Relaxed crystal structures

ZnPtCrO3 (P3m1), relaxed in r2SCAN+U:
{"group": "P3m1", "cell": {"a": 3.003, "c": 8.771}, "sites": [["Zn", "1a", 0, 0, 0], ["Pt", "1b", "1/3", "2/3", 0.3225], ["Cr", "1c", "2/3", "1/3", 0.6627], ["O", "1a", 0, 0, 0.7791], ["O", "1b", "1/3", "2/3", 0.0912], ["O", "1b", "1/3", "2/3", 0.5523]]}

ZnPtCrO3 (R-3m), relaxed in r2SCAN+U:
{"group": "R-3m", "cell": {"a": 3.012, "c": 52.496}, "sites": [["Cr", "3a", 0, 0, 0], ["Cr", "3b", 0, 0, 0.5], ["Zn", "6c", 0, 0, 0.277], ["Pt", "6c", 0, 0, 0.1099], ["O", "6c", 0, 0, 0.3143], ["O", "6c", 0, 0, 0.071], ["O", "6c", 0, 0, 0.1481]]}

ZnPtCrO3 (P3m1), relaxed in r2SCAN+U:
{"group": "P3m1", "cell": {"a": 3.004, "c": 43.794}, "sites": [["Cr", "1a", 0, 0, 0], ["Pt", "1c", "2/3", "1/3", 0.9317], ["O", "1c", "2/3", "1/3", 0.9778], ["O", "1b", "1/3", "2/3", 0.0225], ["Cr", "1c", "2/3", "1/3", 0.1366], ["Pt", "1b", "1/3", "2/3", 0.0683], ["O", "1b", "1/3", "2/3", 0.1143], ["O", "1a", 0, 0, 0.159], ["Cr", "1b", "1/3", "2/3", 0.2732], ["Pt", "1a", 0, 0, 0.2049], ["O", "1a", 0, 0, 0.2508], ["O", "1c", "2/3", "1/3", 0.2955], ["Cr", "1a", 0, 0, 0.4097], ["Pt", "1c", "2/3", "1/3", 0.3414], ["O", "1c", "2/3", "1/3", 0.3874], ["O", "1b", "1/3", "2/3", 0.4321], ["Cr", "1c", "2/3", "1/3", 0.5459], ["Pt", "1b", "1/3", "2/3", 0.4779], ["O", "1b", "1/3", "2/3", 0.524], ["O", "1a", 0, 0, 0.5692], ["Zn", "1a", 0, 0, 0.6133], ["O", "1c", "2/3", "1/3", 0.6325], ["Zn", "1c", "2/3", "1/3", 0.6767], ["O", "1a", 0, 0, 0.6959], ["Zn", "1a", 0, 0, 0.7401], ["O", "1c", "2/3", "1/3", 0.7594], ["Zn", "1c", "2/3", "1/3", 0.8035], ["O", "1a", 0, 0, 0.8228], ["Zn", "1a", 0, 0, 0.867], ["O", "1c", "2/3", "1/3", 0.8855]]}

ZnPtCrO3 (P-1), relaxed in r2SCAN+U:
{"group": "P-1", "cell": {"a": 2.955, "b": 5.294, "c": 8.68, "alpha": 101.66, "beta": 90.88, "gamma": 93.89}, "sites": [["Zn", "2i", 0.1709, 0.4663, 0.176], ["Pt", "2i", 0.2828, 0.2319, 0.4996], ["Cr", "2i", 0.2664, 0.0413, 0.8565], ["O", "2i", 0.2048, 0.7789, 0.0014], ["O", "2i", 0.2609, 0.1528, 0.262], ["O", "2i", 0.3003, 0.3135, 0.7381]]}

ZnPtCrO3 (Cm), relaxed in r2SCAN+U:
{"group": "Cm", "cell": {"a": 10.121, "b": 5.847, "c": 30.086, "beta": 96.6}, "sites": [["Cr", "2a", 0.4977, 0, 0], ["Cr", "4b", 0.7497, 0.7483, 0.0001], ["O", "2a", 0.6542, 0, 0.9664], ["O", "2a", 0.1636, 0, 0.966], ["O", "4b", 0.8995, 0.2646, 0.9661], ["O", "2a", 0.3446, 0, 0.0359], ["O", "2a", 0.8318, 0, 0.0366], ["O", "4b", 0.6015, 0.23, 0.0366], ["Zn", "2a", 0.0195, 0, 0.0594], ["Zn", "2a", 0.6936, 0, 0.0815], ["Zn", "2a", 0.3675, 0, 0.1028], ["O", "2a", 0.0425, 0, 0.1267], ["O", "2a", 0.5543, 0, 0.1268], ["O", "4b", 0.7865, 0.7679, 0.1268], ["Cr", "2a", 0.8881, 0, 0.1625], ["Cr", "4b", 0.6379, 0.2502, 0.1625], ["O", "2a", 0.7335, 0, 0.1982], ["O", "2a", 0.2216, 0, 0.1984], ["O", "4b", 0.9897, 0.2318, 0.1984], ["Zn", "2a", 0.4087, 0, 0.2227], ["Zn", "2a", 0.0826, 0, 0.2436], ["Zn", "2a", 0.7565, 0, 0.2647], ["O", "2a", 0.4316, 0, 0.2891], ["O", "2a", 0.9437, 0, 0.2887], ["O", "4b", 0.6753, 0.2686, 0.2887], ["Cr", "2a", 0.2772, 0, 0.3248], ["Cr", "4b", 0.0271, 0.2501, 0.3248], ["O", "2a", 0.1226, 0, 0.3602], ["O", "2a", 0.6112, 0, 0.3604], ["O", "4b", 0.8784, 0.7326, 0.3605], ["Zn", "2a", 0.7979, 0, 0.3852], ["Zn", "2a", 0.4719, 0, 0.4061], ["Zn", "2a", 0.1455, 0, 0.4265], ["O", "2a", 0.8208, 0, 0.4521], ["O", "2a", 0.3316, 0, 0.451], ["O", "4b", 0.0654, 0.2667, 0.4511], ["Cr", "2a", 0.6648, 0, 0.4868], ["Cr", "4b", 0.9169, 0.7482, 0.4867], ["O", "2a", 0.5106, 0, 0.5225], ["O", "2a", 0.0012, 0, 0.5265], ["O", "4b", 0.7701, 0.2309, 0.5265], ["Zn", "2a", 0.1883, 0, 0.5536], ["Pt", "2a", 0.861, 0, 0.57], ["Zn", "2a", 0.5279, 0, 0.5884], ["O", "2a", 0.2042, 0, 0.6187], ["O", "2a", 0.7158, 0, 0.6089], ["O", "4b", 0.9517, 0.7732, 0.6141], ["Cr", "2a", 0.0543, 0, 0.6559], ["Zn", "4b", 0.7915, 0.2422, 0.652], ["O", "2a", 0.8975, 0, 0.6889], ["O", "4b", 0.1451, 0.2365, 0.6903], ["Pt", "2a", 0.9158, 0, 0.7558], ["Pt", "2a", 0.4172, 0, 0.7607], ["Pt", "4b", 0.1646, 0.247, 0.7559], ["Pt", "2a", 0.2706, 0, 0.8283], ["Pt", "2a", 0.7742, 0, 0.8271], ["Pt", "4b", 0.0248, 0.7573, 0.8282], ["Pt", "2a", 0.6307, 0, 0.8985], ["Pt", "2a", 0.1338, 0, 0.9], ["Pt", "4b", 0.88, 0.252, 0.8999]]}

ZnPtCrO3 (P3m1), relaxed in r2SCAN+U:
{"group": "P3m1", "cell": {"a": 3.004, "c": 96.374}, "sites": [["Cr", "1a", 0, 0, 0], ["Pt", "1c", "2/3", "1/3", 0.9689], ["O", "1c", "2/3", "1/3", 0.9899], ["O", "1b", "1/3", "2/3", 0.0102], ["Cr", "1c", "2/3", "1/3", 0.0621], ["Pt", "1b", "1/3", "2/3", 0.031], ["O", "1b", "1/3", "2/3", 0.0519], ["O", "1a", 0, 0, 0.0722], ["Cr", "1b", "1/3", "2/3", 0.1241], ["Pt", "1a", 0, 0, 0.0931], ["O", "1a", 0, 0, 0.114], ["O", "1c", "2/3", "1/3", 0.1343], ["Cr", "1a", 0, 0, 0.1862], ["Pt", "1c", "2/3", "1/3", 0.1552], ["O", "1c", "2/3", "1/3", 0.176], ["O", "1b", "1/3", "2/3", 0.1963], ["Cr", "1c", "2/3", "1/3", 0.2483], ["Pt", "1b", "1/3", "2/3", 0.2172], ["O", "1b", "1/3", "2/3", 0.2381], ["O", "1a", 0, 0, 0.2584], ["Cr", "1b", "1/3", "2/3", 0.3103], ["Pt", "1a", 0, 0, 0.2793], ["O", "1a", 0, 0, 0.3002], ["O", "1c", "2/3", "1/3", 0.3205], ["Cr", "1a", 0, 0, 0.3724], ["Pt", "1c", "2/3", "1/3", 0.3413], ["O", "1c", "2/3", "1/3", 0.3622], ["O", "1b", "1/3", "2/3", 0.3825], ["Cr", "1c", "2/3", "1/3", 0.4344], ["Pt", "1b", "1/3", "2/3", 0.4034], ["O", "1b", "1/3", "2/3", 0.4243], ["O", "1a", 0, 0, 0.4446], ["Cr", "1b", "1/3", "2/3", 0.4965], ["Pt", "1a", 0, 0, 0.4655], ["O", "1a", 0, 0, 0.4863], ["O", "1c", "2/3", "1/3", 0.5066], ["Cr", "1a", 0, 0, 0.5585], ["Pt", "1c", "2/3", "1/3", 0.5275], ["O", "1c", "2/3", "1/3", 0.5484], ["O", "1b", "1/3", "2/3", 0.5687], ["Cr", "1c", "2/3", "1/3", 0.6204], ["Pt", "1b", "1/3", "2/3", 0.5895], ["O", "1b", "1/3", "2/3", 0.6105], ["O", "1a", 0, 0, 0.6311], ["Zn", "1a", 0, 0, 0.651], ["O", "1c", "2/3", "1/3", 0.6598], ["Zn", "1c", "2/3", "1/3", 0.6799], ["O", "1a", 0, 0, 0.6887], ["Zn", "1a", 0, 0, 0.7087], ["O", "1c", "2/3", "1/3", 0.7175], ["Zn", "1c", "2/3", "1/3", 0.7375], ["O", "1a", 0, 0, 0.7464], ["Zn", "1a", 0, 0, 0.7663], ["O", "1c", "2/3", "1/3", 0.7752], ["Zn", "1c", "2/3", "1/3", 0.7952], ["O", "1a", 0, 0, 0.8041], ["Zn", "1a", 0, 0, 0.824], ["O", "1c", "2/3", "1/3", 0.8329], ["Zn", "1c", "2/3", "1/3", 0.8529], ["O", "1a", 0, 0, 0.8617], ["Zn", "1a", 0, 0, 0.8817], ["O", "1c", "2/3", "1/3", 0.8906], ["Zn", "1c", "2/3", "1/3", 0.9105], ["O", "1a", 0, 0, 0.9194], ["Zn", "1a", 0, 0, 0.9394], ["O", "1c", "2/3", "1/3", 0.9479]]}

PtCrO2 (R-3m), relaxed in r2SCAN+U:
{"group": "R-3m", "cell": {"a": 2.911, "c": 18.249}, "sites": [["Pt", "3a", 0, 0, 0], ["Cr", "3b", 0, 0, 0.5], ["O", "6c", 0, 0, 0.1103]]}

ZnPtCrO3 (P1), relaxed in r2SCAN+U:
{"group": "P1", "cell": {"a": 5.745, "b": 5.727, "c": 28.638, "alpha": 90.93, "beta": 88.19, "gamma": 119.82}, "sites": [["Pt", "1a", 0.01, 0, 0], ["Pt", "1a", 0.4686, 0.0041, 0.0031], ["Pt", "1a", 0.9278, 0.4584, 0], ["Pt", "1a", 0.4687, 0.5447, 0], ["O", "1a", -0.0434, -0.0014, 0.0712], ["O", "1a", 0.4558, 0.0058, 0.0756], ["O", "1a", -0.0425, 0.4976, 0.0713], ["O", "1a", 0.4568, 0.5048, 0.0712], ["Cr", "1a", 0.2818, 0.6686, 0.1093], ["Cr", "1a", 0.7832, 0.1639, 0.1089], ["Cr", "1a", 0.2824, 0.1731, 0.1088], ["Cr", "1a", 0.7837, 0.6637, 0.1079], ["O", "1a", 0.6107, 0.3335, 0.1455], ["O", "1a", 0.108, 0.8368, 0.1454], ["O", "1a", 0.108, 0.3359, 0.1458], ["O", "1a", 0.6102, 0.8291, 0.1454], ["Pt", "1a", 0.5982, 0.3321, 0.2158], ["Pt", "1a", 0.0973, 0.8368, 0.2158], ["Pt", "1a", 0.0974, 0.3367, 0.216], ["Pt", "1a", 0.598, 0.8307, 0.2158], ["O", "1a", 0.586, 0.3302, 0.2862], ["O", "1a", 0.0862, 0.8377, 0.2862], ["O", "1a", 0.0861, 0.3377, 0.2863], ["O", "1a", 0.586, 0.8303, 0.2862], ["Cr", "1a", -0.0876, 0.0047, 0.3229], ["Cr", "1a", 0.4125, -0.0042, 0.3229], ["Cr", "1a", -0.0875, 0.5048, 0.3229], ["Cr", "1a", 0.4126, 0.4959, 0.323], ["O", "1a", 0.2389, 0.6629, 0.3595], ["O", "1a", 0.7389, 0.1703, 0.3595], ["O", "1a", 0.2388, 0.1628, 0.3595], ["O", "1a", 0.7389, 0.6704, 0.3595], ["Pt", "1a", 0.2271, 0.6636, 0.4304], ["Pt", "1a", 0.7282, 0.1702, 0.4303], ["Pt", "1a", 0.2269, 0.1626, 0.4303], ["Pt", "1a", 0.7259, 0.669, 0.4304], ["O", "1a", 0.2156, 0.6631, 0.5002], ["O", "1a", 0.7191, 0.1728, 0.5], ["O", "1a", 0.2157, 0.16, 0.5], ["O", "1a", 0.7117, 0.669, 0.5001], ["Cr", "1a", 0.5422, 0.3362, 0.5376], ["Cr", "1a", 0.0371, 0.8246, 0.5375], ["Cr", "1a", 0.0463, 0.3275, 0.5375], ["Cr", "1a", 0.5433, 0.8427, 0.5376], ["O", "1a", -0.1316, -0.0051, 0.5743], ["O", "1a", 0.3565, 0.0033, 0.5741], ["O", "1a", -0.1324, 0.4833, 0.5741], ["O", "1a", 0.3806, 0.514, 0.574], ["Zn", "1a", 0.194, 0.0019, 0.6396], ["Zn", "1a", 0.8583, 0.3366, 0.6399], ["Zn", "1a", 0.5237, 0.6635, 0.6396], ["O", "1a", 0.5279, 0.0008, 0.6616], ["O", "1a", 0.8557, 0.6742, 0.6625], ["O", "1a", 0.1826, 0.3291, 0.6625], ["Zn", "1a", 0.5131, 0.0009, 0.7293], ["Zn", "1a", 0.8447, 0.6696, 0.7308], ["Zn", "1a", 0.1762, 0.3329, 0.7308], ["O", "1a", 0.1786, 0.0004, 0.7519], ["O", "1a", 0.8382, 0.3322, 0.7519], ["O", "1a", 0.5065, 0.6685, 0.7519], ["Zn", "1a", 0.17, 0.001, 0.82], ["Zn", "1a", 0.8245, 0.3288, 0.82], ["Zn", "1a", 0.4967, 0.6733, 0.82], ["O", "1a", 0.4934, 0.002, 0.847], ["O", "1a", 0.8277, 0.6689, 0.8389], ["O", "1a", 0.1608, 0.335, 0.8389], ["Zn", "1a", 0.4825, 0.0018, 0.9157], ["Zn", "1a", 0.8168, 0.6685, 0.9068], ["Zn", "1a", 0.1506, 0.3352, 0.9067], ["O", "1a", 0.116, 0.001, 0.9305], ["O", "1a", 0.8439, 0.3652, 0.9304], ["O", "1a", 0.4798, 0.6379, 0.9303]]}

ZnPtCrO3 (R3m), relaxed in r2SCAN+U:
{"group": "R3m", "cell": {"a": 3.005, "c": 105.103}, "sites": [["Zn", "3a", 0, 0, 0], ["Zn", "3a", 0, 0, 0.0528], ["Zn", "3a", 0, 0, 0.3069], ["Zn", "3a", 0, 0, 0.6931], ["Pt", "3a", 0, 0, 0.1661], ["Pt", "3a", 0, 0, 0.5564], ["Pt", "3a", 0, 0, 0.776], ["Pt", "3a", 0, 0, 0.9466], ["Cr", "3a", 0, 0, 0.2515], ["Cr", "3a", 0, 0, 0.4143], ["Cr", "3a", 0, 0, 0.471], ["Cr", "3a", 0, 0, 0.8613], ["O", "3a", 0, 0, 0.0184], ["O", "3a", 0, 0, 0.0712], ["O", "3a", 0, 0, 0.147], ["O", "3a", 0, 0, 0.1853], ["O", "3a", 0, 0, 0.3253], ["O", "3a", 0, 0, 0.5372], ["O", "3a", 0, 0, 0.5755], ["O", "3a", 0, 0, 0.7115], ["O", "3a", 0, 0, 0.7567], ["O", "3a", 0, 0, 0.795], ["O", "3a", 0, 0, 0.9274], ["O", "3a", 0, 0, 0.9659]]}
